Relaxed structures from a DFT study of an O vacancy near the interface of amorphous SiO2 on amorphous InGaZnO4

They can include metastable forms and reference structures, such as a clean host or a free molecule. Learned potentials proposed many of the starting structures, and made any amorphous part.

A periodic cell (Ga20In20O149Si35Zn20), relaxed in r2SCAN:
244
Lattice="11 0 0 0 11 0 0 0 26.3236" pbc="T T T"
Si 9.276 10.134 0.114
O 4.724 10.341 0.084
O 7.588 10.014 0.166
O 6.717 1.949 0.42
O 9.706 0.596 0.509
O 1.5 7.514 0.461
O 4.629 3.787 0.567
Zn 0.437 5.801 0.573
Ga 6.264 0.216 0.731
Zn 8.835 2.226 0.682
O 2.179 2.562 0.728
O 2.06 10.468 0.81
In 5.375 5.84 0.912
O 9.539 6.096 0.985
O 6.58 7.54 1.174
O 9.956 9.07 1.173
Ga 0.831 8.739 1.82
In 8.573 7.585 1.944
Zn 3.007 3.927 1.992
In 1.928 1.056 2.189
O 9.021 3.386 2.214
O 1.071 4.8 2.203
O 6.053 10.876 2.51
O 4.318 5.432 2.693
O 2.764 8.425 2.705
Zn 4.701 9.412 2.671
Ga 10.698 3.682 2.881
O 10.951 7.555 3.117
O 0.352 2.001 3.161
O 5.964 2.91 3.201
O 0.737 10.223 3.171
O 3.476 10.956 3.366
O 3.065 2.584 3.481
Zn 7.838 2.656 3.517
Zn 3.724 7.02 3.711
O 8.138 8.637 3.69
Ga 5.602 4.599 3.814
Zn 7.449 10.411 3.837
O 7.047 5.747 3.937
Zn 0.843 5.998 3.877
In 4.984 1.274 4.043
Ga 2.31 9.677 3.999
O 8.574 1.013 4.305
O 5.099 8.32 4.311
In 10.624 0.567 4.476
O 10.475 4.537 4.588
In 9.948 8.327 4.817
O 2.437 6.287 4.941
Zn 6.839 7.509 4.928
Ga 2.48 2.321 5.225
O 6.217 10.963 5.297
In 8.486 5.037 5.372
O 4.808 4.633 5.489
O 7.34 3.264 5.587
O 1.332 0.965 5.662
O 2.429 9.246 5.723
O 4.115 1.799 5.936
O 8.62 7.059 5.91
O 10.036 10.11 5.855
Zn 5.046 9.408 6.001
O 0.194 7.2 6.141
In 7.769 1.225 6.325
Ga 3.223 5.163 6.27
O 1.98 3.743 6.361
Zn 0.12 4.135 6.55
Ga 1.888 7.707 6.578
Ga 5.724 3.651 6.812
O 6.22 8.019 6.963
O 9.552 4.948 7.304
In 1.915 10.716 7.308
O 2.999 6.527 7.457
Ga 9.946 6.865 7.51
O 6.122 1.925 7.571
O 4.191 10.189 7.562
Ga 4.514 1.002 7.685
O 6.735 4.979 7.716
Zn 9.859 10.181 7.801
O 7.804 10.781 7.939
O 8.87 2.314 7.993
O 4.163 4.057 8
Ga 7.425 8.911 8.02
O 1.612 8.797 8.237
Zn 5.654 6.566 8.329
O 9.186 8.377 8.318
O 2.8 1.384 8.386
Ga 8.12 3.958 8.514
O 0.253 0.215 8.573
Ga 2.572 3.208 8.555
O 0.702 3.475 8.771
O 0.307 6.414 8.809
Zn 10.434 1.888 9.102
Ga 6.958 1.11 9.278
In 2.289 7.074 9.438
O 4.427 7.548 9.487
O 5.132 0.629 9.639
Ga 10.816 4.893 9.637
O 6.93 3.01 9.795
O 6.805 8.882 9.756
In 4.754 9.547 9.754
O 8.976 4.872 9.908
Zn 5.173 3.939 9.954
Zn 0.958 9.652 9.998
O 3.361 3.12 10.348
O 6.136 5.716 10.542
O 3.222 5.735 10.728
O 2.896 10.106 10.744
O 7.788 0.508 10.819
In 3.196 1.13 10.897
O 10.349 10.195 10.898
In 8.42 9.404 10.977
O 9.861 2.333 11.155
Ga 7.894 5.708 11.215
O 1.383 8.044 11.173
O 0.507 4.957 11.34
Ga 4.711 6.639 11.347
Zn 2.364 4.263 11.566
In 7.785 2.45 11.726
O 8.863 7.207 11.668
Ga 10.647 0.753 11.856
O 1.312 1.548 11.896
O 4.765 8.409 12.056
O 5.737 2.433 12.258
In 0.242 6.847 12.431
Zn 10.471 3.778 12.483
O 7.745 4.438 12.55
In 2.72 8.916 12.741
O 7.608 9.373 12.916
O 3.61 1.073 13.005
O 4.587 5.609 13.103
O 9.936 10.988 13.427
Si 5.124 1.471 13.464
O 2.434 4.129 13.501
O 2.224 6.829 13.455
Ga 5.768 9.104 13.527
O 5.927 0.059 13.58
O 10.236 5.436 13.628
Zn 8.514 7.76 13.591
O 10.404 8.32 13.699
Zn 7.902 0.103 13.765
In 6.036 4.128 13.844
O 1.366 10.119 13.778
In 1.92 2.006 13.937
O 8.227 2.008 13.936
Si 3.14 5.565 13.932
O 10.827 2.611 13.981
Si 10.838 9.812 14.16
O 6.599 7.633 14.417
O 4.088 9.175 14.511
O 5.148 2.461 14.716
Si 9.48 2.469 14.889
Si 9.765 5.372 15.17
O 8.647 6.559 15.399
O 9.11 3.933 15.486
O 6.39 5.167 15.526
O 3.436 5.623 15.52
Si 6.987 6.617 15.629
O 10.349 9.934 15.719
O 2.095 1.958 15.921
O 9.775 1.48 16.128
O 0.035 5.619 16.12
Si 4.065 9.655 16.075
O 5.379 10.581 16.247
O 7.892 10.763 16.43
O 2.744 10.465 16.51
Si 9.505 10.965 16.627
Si 3.582 5.081 17.038
Si 2.458 0.964 17.108
O 4.383 3.702 17.058
O 6.659 7.281 17.062
O 4.263 8.425 17.091
Si 6.506 0.166 17.221
O 6.304 1.762 17.396
O 2.078 4.912 17.645
Si 0.566 5.483 17.628
Si 4.948 2.493 17.938
Si 5.271 7.446 17.887
O 3.771 1.383 17.987
O 4.435 6.074 18.003
O 1.244 0.917 18.178
O 0.547 6.984 18.249
O 9.898 10.758 18.169
O 10.567 4.541 18.494
O 6.468 10.494 18.695
Si 10.904 0.706 19.025
O 10.062 2.066 19.273
O 5.751 8.045 19.324
O 5.332 3.06 19.416
O 2.578 8.091 19.573
Si 1.126 7.377 19.692
Si 10.327 3.571 19.766
Si 5.861 9.582 19.878
O 4.327 9.942 20.281
O 0.269 0.034 20.439
O 3.114 4.035 20.407
O 0.142 8.402 20.467
O 1.301 6.026 20.551
O 0.649 3.504 20.684
Si 4.691 3.847 20.656
O 9.105 4.111 20.707
Si 3.315 8.812 20.83
O 5.281 5.349 20.857
Si 1.762 4.58 21.075
O 6.703 9.777 21.235
Si 0.593 9.722 21.308
O 4.041 7.649 21.711
O 2.166 9.569 21.68
O 4.926 3.015 22.023
Si 5.019 6.406 22.053
Si 8.804 3.981 22.292
O 6.476 6.977 22.413
O 7.507 3.062 22.541
O 1.921 4.724 22.669
O 10.816 9.824 22.701
O 6.055 0.844 22.845
Si 6.733 10.377 22.759
O 8.892 8.06 22.875
Si 6.078 2.441 22.994
O 10.13 3.423 23.027
O 8.531 5.43 23.032
O 8.316 10.626 23.067
Si 7.838 6.903 23.237
O 4.374 5.574 23.316
Si 9.423 9.509 23.411
O 6.068 9.386 23.825
Si 2.914 5.088 23.873
O 5.743 2.883 24.52
Si 10.553 3.452 24.597
O 2.342 6.392 24.667
O 0.732 2.375 24.839
O 2.958 3.737 24.782
O 7.551 6.951 24.843
O 9.692 9.516 24.997
O 2.98 0.958 25.133
O 2.812 9.13 25.068
O 10.895 4.952 25.167
Si 2.246 2.411 25.434
O 9.13 3.188 25.368
In 8.695 5.296 25.644
In 6.153 8.491 25.637
Si 2.724 7.607 25.672
Si 3.127 10.51 25.902
Si 5.93 3.247 26.086
O 4.272 7.303 26.156
O 6.853 4.594 26.285

A periodic cell (Ga20In20O149Si35Zn20), relaxed in r2SCAN:
244
Lattice="11 0 0 0 11 0 0 0 26.3236" pbc="T T T"
Si 9.291 10.102 0.093
O 4.705 10.31 0.113
O 7.595 10 0.17
O 9.735 0.577 0.417
O 6.689 1.916 0.412
O 1.551 7.495 0.535
Zn 8.81 2.167 0.627
O 4.609 3.779 0.581
Zn 0.462 5.806 0.566
Ga 6.246 0.181 0.727
O 2.119 2.505 0.753
O 2.035 10.432 0.829
In 5.398 5.824 0.948
O 9.564 6.04 1.012
O 6.681 7.467 1.151
O 9.983 9.064 1.155
Ga 0.915 8.777 1.904
Zn 2.99 3.885 1.983
In 8.672 7.583 1.951
In 1.786 1.006 2.228
O 9.014 3.309 2.156
O 1.072 4.781 2.191
O 6.051 10.85 2.505
O 4.294 5.451 2.691
Zn 4.607 9.428 2.713
Ga 10.673 3.674 2.826
O 2.709 8.492 2.844
O 10.897 7.548 3.098
O 5.972 2.921 3.161
O 0.69 10.231 3.193
O 0.358 2.045 3.312
O 3.489 10.97 3.324
O 3.113 2.547 3.442
Zn 7.84 2.635 3.496
Zn 3.662 7.034 3.741
O 8.151 8.643 3.667
Ga 5.567 4.592 3.803
Zn 7.476 10.416 3.802
O 7.029 5.72 3.909
Zn 0.774 5.992 3.886
In 4.996 1.273 3.981
Ga 2.224 9.894 4.156
O 8.526 1.001 4.311
O 5.132 8.27 4.262
O 10.333 4.626 4.444
In 9.984 8.442 4.776
Zn 6.866 7.508 4.864
O 2.377 6.248 4.954
In 10.602 1.07 5.055
Ga 2.574 2.267 5.193
O 6.174 10.928 5.262
O 1.742 0.613 5.445
O 4.771 4.679 5.45
In 8.396 5.033 5.389
O 7.281 3.232 5.563
O 2.666 9.116 5.729
O 8.659 7.057 5.842
O 10.067 10.18 5.835
O 4.255 1.9 5.946
Zn 5.014 9.36 5.958
O 1.825 3.672 6.118
O 0.207 7.314 6.115
Zn 10.836 3.597 6.15
In 7.683 1.178 6.296
Ga 3.122 5.024 6.265
Ga 1.958 7.603 6.492
Ga 5.607 3.577 6.749
O 6.212 7.99 6.921
O 9.534 4.831 7.234
In 2.085 10.581 7.312
O 3.123 6.499 7.413
Ga 9.994 6.75 7.428
O 6.142 1.931 7.622
O 4.27 10.178 7.585
O 6.622 4.931 7.669
Ga 4.583 0.985 7.768
O 3.962 4.027 7.798
Zn 9.908 10.033 7.777
O 7.835 10.697 7.882
Ga 7.441 8.824 8.001
Zn 10.593 1.914 8.115
O 8.671 2.217 8.126
Zn 5.417 6.503 8.107
O 1.656 8.721 8.242
O 0.33 0.166 8.333
O 9.203 8.262 8.263
O 2.851 1.339 8.415
Ga 8.028 3.976 8.52
Ga 2.594 3.162 8.64
O 0.354 6.283 8.726
O 0.76 3.361 8.864
Ga 7.127 1.155 9.255
In 2.296 7.015 9.396
O 4.46 7.523 9.485
Ga 10.802 4.789 9.604
O 5.231 0.603 9.671
O 8.954 4.928 9.846
O 6.87 8.85 9.755
In 4.838 9.522 9.802
O 6.954 3.028 9.867
Zn 1.007 9.608 9.97
O 3.424 3.107 10.388
Zn 5.282 3.773 10.505
O 6.135 5.633 10.68
O 3.202 5.734 10.745
O 2.93 10.077 10.724
O 10.373 10.257 10.713
O 7.859 0.522 10.845
In 3.194 1.095 10.885
In 8.469 9.42 10.96
O 1.399 8.029 11.146
Ga 7.921 5.708 11.229
O 9.836 2.476 11.322
O 0.48 4.972 11.318
Ga 4.716 6.635 11.32
Zn 2.317 4.256 11.552
Ga 10.616 0.839 11.67
O 8.894 7.215 11.668
O 1.319 1.547 11.845
In 7.829 2.473 11.782
O 4.786 8.414 12.038
O 5.728 2.52 12.214
In 0.235 6.852 12.394
Zn 10.488 3.825 12.57
O 7.778 4.474 12.61
In 2.727 8.892 12.733
O 7.623 9.383 12.889
O 3.625 1.134 12.986
O 4.579 5.604 13.112
O 9.966 0.014 13.268
Si 5.138 1.527 13.432
O 2.22 6.831 13.449
O 5.948 0.114 13.497
O 2.411 4.125 13.483
Ga 5.787 9.139 13.507
Zn 8.538 7.783 13.591
O 10.425 8.369 13.632
Zn 7.943 0.127 13.673
O 10.258 5.482 13.659
O 1.397 10.155 13.742
In 1.882 1.971 13.909
In 6.079 4.21 13.903
Si 3.125 5.553 13.923
O 8.229 2.006 13.989
O 10.849 2.646 14.078
Si 10.847 9.873 14.066
O 6.628 7.686 14.432
O 4.112 9.202 14.485
O 5.221 2.502 14.689
Si 9.477 2.495 14.936
Si 9.773 5.401 15.195
O 8.673 6.608 15.419
O 9.079 3.973 15.491
O 3.42 5.606 15.512
O 6.394 5.246 15.585
O 10.323 10.013 15.613
Si 7.015 6.69 15.66
O 2.159 1.961 15.886
O 0.045 5.605 16.147
Si 4.084 9.668 16.057
O 9.745 1.517 16.189
O 5.397 10.598 16.227
O 2.758 10.467 16.493
O 7.899 10.745 16.483
Si 9.508 10.976 16.618
Si 3.597 5.08 17.032
Si 2.486 0.972 17.085
O 4.409 3.705 17.054
O 6.686 7.357 17.09
O 4.272 8.437 17.073
Si 6.507 0.167 17.237
O 6.322 1.766 17.406
O 2.102 4.906 17.662
Si 0.581 5.453 17.651
Si 4.963 2.497 17.942
Si 5.275 7.468 17.889
O 3.793 1.38 17.976
O 4.457 6.085 17.979
O 1.269 0.944 18.15
O 9.969 10.708 18.133
O 0.537 6.948 18.282
O 10.593 4.487 18.502
O 6.416 10.502 18.713
Si 10.945 0.674 19.002
O 10.077 2.013 19.277
O 5.719 8.05 19.343
O 5.324 3.059 19.425
O 2.564 8.056 19.605
Si 1.111 7.343 19.726
Si 10.336 3.519 19.771
Si 5.823 9.586 19.9
O 4.289 9.928 20.314
O 3.103 4.019 20.439
O 0.33 10.995 20.406
O 0.124 8.371 20.491
O 1.278 5.994 20.589
O 0.645 3.467 20.71
Si 4.681 3.83 20.674
O 9.095 4.05 20.69
O 5.271 5.33 20.881
Si 3.297 8.779 20.864
Si 1.748 4.551 21.113
Si 0.588 9.698 21.315
O 6.667 9.777 21.258
O 4.027 7.62 21.744
O 2.147 9.518 21.726
O 4.919 2.986 22.031
Si 5.004 6.378 22.085
Si 8.795 3.944 22.278
O 6.457 6.957 22.443
O 7.5 3.027 22.546
O 1.907 4.702 22.707
O 10.781 9.842 22.684
O 8.876 8.043 22.837
Si 6.707 10.359 22.789
O 6.027 0.824 22.899
Si 6.068 2.424 23.012
O 10.125 3.401 23.017
O 8.529 5.407 22.979
O 8.29 10.608 23.084
Si 7.847 6.87 23.219
O 4.361 5.538 23.344
Si 9.399 9.486 23.396
Si 2.907 5.047 23.915
O 6.056 9.359 23.857
O 5.731 2.896 24.529
Si 10.538 3.436 24.589
O 2.36 6.342 24.744
O 0.704 2.348 24.839
O 2.939 3.688 24.812
O 7.588 6.911 24.83
O 9.665 9.444 24.98
O 2.814 9.091 25.097
O 2.954 0.919 25.156
O 10.884 4.931 25.17
O 9.103 3.18 25.344
Si 2.209 2.366 25.459
In 8.69 5.271 25.678
Si 2.749 7.578 25.725
In 6.203 8.447 25.654
Si 3.111 10.476 25.931
Si 5.91 3.231 26.101
O 4.309 7.294 26.195
O 6.846 4.565 26.32

A periodic cell (Ga20In20O149Si35Zn20, charge +2), relaxed in r2SCAN:
244
Lattice="11 0 0 0 11 0 0 0 26.3236" pbc="T T T"
O 6.811 4.603 0.028
O 7.441 9.986 0.091
Si 9.111 10.093 0.137
O 6.639 1.951 0.472
O 4.568 3.808 0.542
Zn 0.328 5.757 0.606
O 1.396 7.553 0.562
O 9.507 0.508 0.706
Zn 8.784 2.216 0.677
O 2.143 2.644 0.697
Ga 6.187 0.214 0.75
In 5.277 5.856 0.841
O 2.094 10.572 0.834
O 9.401 6.08 0.943
O 9.692 8.959 1.193
O 6.355 7.657 1.328
Ga 0.446 8.638 1.805
Zn 3.001 3.975 1.976
In 8.374 7.396 2.049
In 2.034 1.143 2.156
O 9.033 3.33 2.246
O 1.021 4.763 2.205
O 6.049 10.737 2.526
O 3.299 8.352 2.624
Zn 5.207 8.901 2.555
O 4.412 5.387 2.694
Ga 10.719 3.573 2.889
O 0.349 1.866 3.102
O 10.831 7.361 3.097
O 6.002 2.791 3.225
O 0.754 9.922 3.161
O 3.333 0.114 3.48
Zn 7.882 2.556 3.537
O 3.048 2.694 3.468
O 8.152 8.591 3.732
Ga 5.694 4.518 3.773
Zn 3.859 6.922 3.816
Ga 2.51 9.531 3.764
O 7.175 5.674 3.857
Zn 0.856 5.892 3.918
Zn 7.512 10.383 3.854
In 5.015 1.151 4.051
In 10.73 0.423 4.43
O 8.669 0.947 4.358
O 5.275 8.174 4.463
O 10.507 4.406 4.6
In 9.992 8.261 4.803
O 2.471 6.227 4.915
Zn 6.934 7.397 5.075
Ga 2.513 2.291 5.185
O 6.294 10.928 5.319
O 4.914 4.666 5.447
In 8.556 4.941 5.359
O 7.393 3.208 5.559
O 2.393 9.206 5.554
O 1.295 1.015 5.702
O 10.073 10.037 5.833
O 4.156 1.79 5.913
O 8.685 6.959 5.89
Zn 5.134 9.331 6.042
O 0.244 7.135 6.09
In 7.815 1.197 6.35
O 1.986 3.727 6.27
Ga 3.284 5.103 6.281
Ga 1.95 7.683 6.476
Zn 0.165 4.034 6.604
Ga 5.729 3.618 6.801
O 6.311 7.973 7.073
In 1.989 10.673 7.211
O 9.609 4.899 7.291
O 3.074 6.556 7.393
Ga 10.024 6.802 7.482
O 4.179 10.168 7.471
O 6.156 1.907 7.571
Ga 4.564 0.954 7.664
O 6.784 4.908 7.704
O 4.109 4.087 7.824
Zn 9.96 10.105 7.792
O 8.989 2.306 7.901
O 7.869 10.753 7.967
Ga 7.503 8.872 8.115
O 1.631 8.776 8.155
O 9.267 8.324 8.261
O 2.862 1.36 8.393
Zn 5.693 6.451 8.356
O 0.332 0.183 8.52
Ga 8.166 3.898 8.508
Ga 2.662 3.194 8.552
O 0.782 3.447 8.764
O 0.377 6.363 8.766
Zn 10.506 1.843 9.077
Ga 7.005 1.017 9.306
In 2.348 7.076 9.37
O 4.509 7.504 9.485
O 5.19 0.534 9.604
Ga 10.863 4.864 9.621
O 7.066 2.902 9.795
O 6.91 8.857 9.848
O 9.014 4.871 9.874
In 4.853 9.475 9.903
Zn 0.992 9.62 9.943
O 3.46 3.104 10.333
Zn 5.364 3.688 10.457
O 6.16 5.603 10.593
O 3.203 5.745 10.715
O 2.937 10.066 10.727
In 3.161 1.096 10.822
O 10.391 10.193 10.845
O 7.819 0.449 10.862
O 9.916 2.308 11.092
O 1.412 8.03 11.125
In 8.484 9.4 11.116
Ga 7.944 5.677 11.217
O 0.53 4.94 11.323
Ga 4.725 6.581 11.341
Zn 2.392 4.246 11.536
O 8.867 7.194 11.688
Ga 10.685 0.734 11.838
O 1.335 1.548 11.847
In 7.888 2.363 11.768
O 4.806 8.386 12.027
O 5.761 2.474 12.136
In 0.297 6.839 12.418
Zn 10.494 3.79 12.469
O 7.817 4.383 12.537
In 2.73 8.907 12.729
O 3.627 1.126 12.92
O 7.651 9.356 13.044
O 4.619 5.558 13.079
O 5.94 0.079 13.446
Si 5.145 1.493 13.358
O 2.272 6.82 13.418
O 9.929 10.975 13.38
O 2.442 4.116 13.468
Ga 5.784 9.085 13.532
O 10.264 5.454 13.614
Zn 8.552 7.717 13.636
O 10.448 8.324 13.665
O 1.375 10.15 13.735
In 1.938 1.994 13.914
O 8.234 1.99 13.94
O 10.833 2.593 13.926
In 6.133 4.153 13.885
Si 3.166 5.539 13.913
Zn 7.874 0.075 13.962
Si 10.848 9.824 14.133
O 6.547 7.572 14.405
O 4.092 9.204 14.466
O 5.22 2.466 14.619
Si 9.505 2.477 14.866
Si 9.786 5.386 15.157
O 9.123 3.944 15.439
O 8.651 6.568 15.373
O 3.447 5.61 15.495
O 6.426 5.148 15.587
Si 6.986 6.619 15.648
O 10.339 9.951 15.687
O 2.082 1.956 15.897
Si 4.064 9.682 16.042
O 9.815 1.501 16.103
O 0.04 5.63 16.115
O 5.38 10.624 16.166
O 7.883 10.834 16.33
O 2.738 10.475 16.483
Si 9.508 10.994 16.601
O 4.363 3.703 17.044
Si 3.572 5.091 17.029
O 4.291 8.453 17.047
Si 2.429 0.967 17.1
O 6.674 7.304 17.069
Si 6.489 0.199 17.173
O 6.272 1.784 17.395
O 2.069 4.935 17.635
Si 0.559 5.518 17.634
Si 5.269 7.468 17.874
O 3.738 1.388 17.98
Si 4.911 2.505 17.953
O 4.43 6.098 17.971
O 1.198 0.914 18.155
O 0.547 7.033 18.214
O 9.838 10.806 18.154
O 10.541 4.601 18.506
O 6.469 10.477 18.616
Si 10.855 0.75 19.02
O 10.034 2.126 19.262
O 5.723 8.069 19.317
O 5.272 3.079 19.433
O 2.559 8.175 19.536
Si 1.122 7.433 19.659
Si 10.274 3.632 19.776
Si 5.851 9.615 19.839
O 4.325 10.004 20.25
O 0.185 0.071 20.439
O 3.038 3.994 20.449
O 0.123 8.432 20.449
O 1.327 6.071 20.493
O 0.57 3.574 20.724
Si 4.621 3.863 20.675
O 9.05 4.185 20.724
Si 3.286 8.896 20.799
O 5.158 5.386 20.859
Si 1.711 4.63 21.082
O 6.714 9.839 21.179
Si 0.546 9.758 21.296
O 2.131 9.654 21.644
O 3.996 7.73 21.694
Si 4.935 6.464 22.041
O 4.888 3.061 22.054
Si 8.749 4.026 22.307
O 6.424 6.979 22.38
O 7.471 3.086 22.54
O 1.835 4.846 22.675
O 10.769 9.809 22.698
Si 6.697 10.404 22.716
O 6.021 0.87 22.841
Si 6.046 2.464 22.996
O 10.076 3.474 23.042
O 8.829 8.062 22.981
O 8.438 5.446 23.145
O 8.269 10.634 23.089
O 4.282 5.689 23.343
Si 7.725 6.94 23.286
Si 9.384 9.53 23.438
O 5.993 9.377 23.724
Si 2.829 5.169 23.886
O 5.742 2.905 24.536
Si 10.498 3.45 24.605
O 2.903 3.787 24.747
O 0.684 2.385 24.838
O 2.23 6.414 24.768
O 7.361 6.976 24.891
O 9.669 9.587 25.031
O 2.953 1.013 25.106
O 2.708 9.165 25.111
O 10.817 4.948 25.201
Si 2.21 2.458 25.404
O 9.075 3.158 25.374
In 8.613 5.285 25.562
In 5.981 8.561 25.567
Si 2.613 7.659 25.736
Si 3.088 10.57 25.889
Si 5.888 3.251 26.101
O 4.19 7.343 26.151
O 4.706 10.374 26.303

A periodic cell (Ga20In20O149Si35Zn20, charge +1, net moment 1 μB), relaxed in r2SCAN:
244
Lattice="11 0 0 0 11 0 0 0 26.3236" pbc="T T T"
O 6.808 4.614 0.017
O 7.443 10.001 0.083
Si 9.113 10.081 0.139
O 6.654 1.958 0.467
O 4.572 3.803 0.543
Zn 0.333 5.763 0.61
O 1.389 7.567 0.557
O 9.535 0.508 0.657
Zn 8.8 2.21 0.685
O 2.142 2.662 0.697
Ga 6.189 0.223 0.756
In 5.268 5.862 0.846
O 2.114 10.601 0.832
O 9.413 6.089 0.944
O 9.674 8.958 1.211
O 6.356 7.66 1.319
Ga 0.426 8.628 1.823
Zn 2.993 3.993 1.99
In 8.362 7.357 2.094
In 2.039 1.16 2.163
O 9.033 3.343 2.238
O 1.023 4.774 2.205
O 6.046 10.74 2.525
O 3.302 8.358 2.622
Zn 5.216 8.898 2.566
O 4.404 5.391 2.696
Ga 10.722 3.578 2.888
O 0.335 1.865 3.08
O 10.815 7.354 3.11
O 6 2.802 3.222
O 0.757 9.918 3.166
O 3.33 0.129 3.49
Zn 7.882 2.563 3.535
O 3.033 2.713 3.481
Ga 5.702 4.532 3.77
O 7.188 5.692 3.839
Zn 3.854 6.929 3.82
O 8.142 8.591 3.754
Ga 2.516 9.538 3.764
Zn 0.853 5.897 3.93
Zn 7.511 10.386 3.857
In 5.024 1.155 4.058
O 8.663 0.951 4.345
In 10.726 0.429 4.429
O 5.27 8.172 4.469
O 10.523 4.402 4.607
In 9.988 8.275 4.819
O 2.472 6.228 4.925
Zn 6.934 7.406 5.09
Ga 2.515 2.296 5.198
O 6.289 10.924 5.328
O 4.925 4.674 5.448
In 8.568 4.949 5.358
O 7.396 3.218 5.565
O 2.432 9.218 5.564
O 1.285 1.032 5.711
O 4.153 1.78 5.92
O 8.688 6.963 5.912
O 10.08 10.052 5.851
Zn 5.127 9.339 6.046
O 0.25 7.148 6.102
In 7.827 1.196 6.349
O 2.007 3.725 6.318
Ga 3.3 5.112 6.288
Ga 1.959 7.693 6.479
Zn 0.166 4.019 6.603
Ga 5.752 3.631 6.803
O 6.304 7.976 7.074
In 1.984 10.684 7.216
O 9.619 4.901 7.305
O 3.084 6.565 7.4
Ga 10.025 6.811 7.493
O 4.202 10.166 7.52
O 6.165 1.913 7.573
Ga 4.568 0.968 7.67
O 6.794 4.925 7.711
O 4.135 4.098 7.838
Zn 9.949 10.124 7.803
O 8.981 2.307 7.927
O 7.868 10.757 7.979
Ga 7.502 8.875 8.111
O 1.644 8.784 8.159
Zn 5.682 6.457 8.348
O 9.266 8.331 8.287
O 2.862 1.369 8.393
O 0.337 0.183 8.546
Ga 2.662 3.207 8.53
Ga 8.175 3.915 8.511
O 0.781 3.451 8.778
O 0.377 6.375 8.783
Zn 10.514 1.853 9.074
Ga 7.01 1.037 9.307
In 2.345 7.081 9.376
O 4.505 7.509 9.492
O 5.188 0.571 9.622
Ga 10.863 4.869 9.625
O 7.06 2.925 9.802
O 6.888 8.868 9.84
In 4.828 9.5 9.829
O 9.016 4.877 9.891
Zn 0.993 9.635 9.943
O 3.453 3.12 10.33
Zn 5.352 3.707 10.433
O 6.159 5.616 10.608
O 3.201 5.765 10.737
O 2.935 10.079 10.724
In 3.165 1.11 10.819
O 7.823 0.47 10.871
O 10.39 10.19 10.866
O 9.917 2.323 11.114
O 1.407 8.043 11.131
In 8.474 9.405 11.085
Ga 7.943 5.689 11.222
O 0.53 4.95 11.331
Ga 4.728 6.607 11.338
Zn 2.39 4.255 11.535
O 8.875 7.203 11.693
Ga 10.682 0.74 11.837
In 7.885 2.394 11.763
O 1.336 1.55 11.86
O 4.799 8.399 12.036
O 5.76 2.497 12.151
In 0.285 6.852 12.414
Zn 10.5 3.793 12.475
O 7.816 4.404 12.553
In 2.731 8.917 12.719
O 3.63 1.136 12.926
O 7.646 9.366 13.02
O 4.614 5.582 13.093
Si 5.146 1.51 13.367
O 2.259 6.833 13.431
O 9.941 10.99 13.397
O 5.944 0.096 13.461
O 2.443 4.127 13.473
Ga 5.782 9.104 13.522
O 10.266 5.46 13.62
Zn 8.548 7.737 13.631
O 10.444 8.332 13.681
O 1.383 10.148 13.753
Zn 7.893 0.093 13.896
In 1.941 2.005 13.914
O 8.24 2.004 13.946
In 6.117 4.17 13.876
Si 3.158 5.555 13.916
O 10.841 2.612 13.95
Si 10.854 9.83 14.144
O 6.559 7.606 14.422
O 4.095 9.22 14.473
O 5.215 2.481 14.63
Si 9.506 2.488 14.876
Si 9.784 5.394 15.159
O 8.653 6.577 15.38
O 9.123 3.953 15.456
O 3.436 5.621 15.503
O 6.419 5.167 15.581
Si 6.99 6.633 15.65
O 10.345 9.96 15.7
O 2.088 1.96 15.901
Si 4.069 9.693 16.044
O 9.809 1.51 16.117
O 0.039 5.638 16.119
O 5.377 10.64 16.182
O 7.885 10.834 16.359
O 2.741 10.479 16.5
Si 9.507 0.001 16.609
Si 3.571 5.103 17.032
O 4.299 8.461 17.048
Si 2.435 0.974 17.105
O 4.365 3.716 17.053
O 6.68 7.304 17.08
Si 6.493 0.21 17.183
O 6.278 1.797 17.402
O 2.069 4.944 17.646
Si 0.559 5.526 17.635
Si 5.273 7.476 17.877
O 3.744 1.4 17.986
Si 4.916 2.516 17.955
O 4.428 6.109 17.978
O 1.21 0.925 18.168
O 0.545 7.042 18.217
O 9.851 10.81 18.161
O 10.542 4.608 18.509
O 6.463 10.496 18.632
Si 10.864 0.754 19.025
O 10.041 2.131 19.267
O 5.722 8.08 19.32
O 5.277 3.086 19.436
O 2.558 8.188 19.536
Si 1.124 7.442 19.66
Si 10.277 3.638 19.778
Si 5.851 9.624 19.847
O 4.325 10.011 20.262
O 0.191 0.076 20.446
O 3.041 3.997 20.451
O 1.335 6.079 20.49
O 0.124 8.438 20.453
O 0.573 3.585 20.726
Si 4.624 3.865 20.68
O 9.049 4.184 20.722
Si 3.286 8.901 20.804
O 5.159 5.389 20.862
Si 1.715 4.639 21.084
O 6.717 9.843 21.186
Si 0.547 9.762 21.304
O 3.995 7.731 21.691
O 2.131 9.655 21.651
Si 4.937 6.468 22.045
O 4.89 3.058 22.055
Si 8.748 4.026 22.307
O 6.426 6.984 22.374
O 7.471 3.083 22.533
O 1.838 4.859 22.674
O 10.768 9.812 22.704
Si 6.701 10.401 22.726
O 6.025 0.869 22.843
Si 6.048 2.463 23.001
O 10.076 3.474 23.038
O 8.832 8.059 22.956
O 8.437 5.447 23.129
O 8.274 10.631 23.098
O 4.283 5.695 23.343
Si 7.729 6.94 23.281
Si 9.384 9.519 23.443
O 5.998 9.37 23.726
Si 2.826 5.19 23.89
O 5.745 2.908 24.536
Si 10.501 3.46 24.605
O 0.692 2.399 24.829
O 2.901 3.811 24.751
O 2.224 6.446 24.75
O 7.373 6.98 24.882
O 9.662 9.545 25.035
O 2.961 1.035 25.095
O 2.707 9.187 25.109
O 10.822 4.96 25.19
Si 2.214 2.476 25.408
O 9.082 3.165 25.376
In 8.617 5.293 25.576
In 5.988 8.565 25.581
Si 2.608 7.68 25.737
Si 3.098 10.593 25.885
Si 5.894 3.256 26.105
O 4.183 7.351 26.144
O 4.717 10.394 26.281
